Relaxed crystal structures

EuCo2Ge2 (I4/mmm), relaxed in r2SCAN:
{"group": "I4/mmm", "cell": {"a": 3.969, "c": 10.456}, "sites": [["Eu", "2a", 0, 0, 0], ["Co", "4d", 0, 0.5, 0.25], ["Ge", "4e", 0, 0, 0.3646]]}

EuFe2P2 (I4/mmm), relaxed in PBE:
{"group": "I4/mmm", "cell": {"a": 3.805, "c": 10.567}, "sites": [["Eu", "2a", 0, 0, 0], ["Fe", "4d", 0, 0.5, 0.25], ["P", "4e", 0, 0, 0.3537]]}
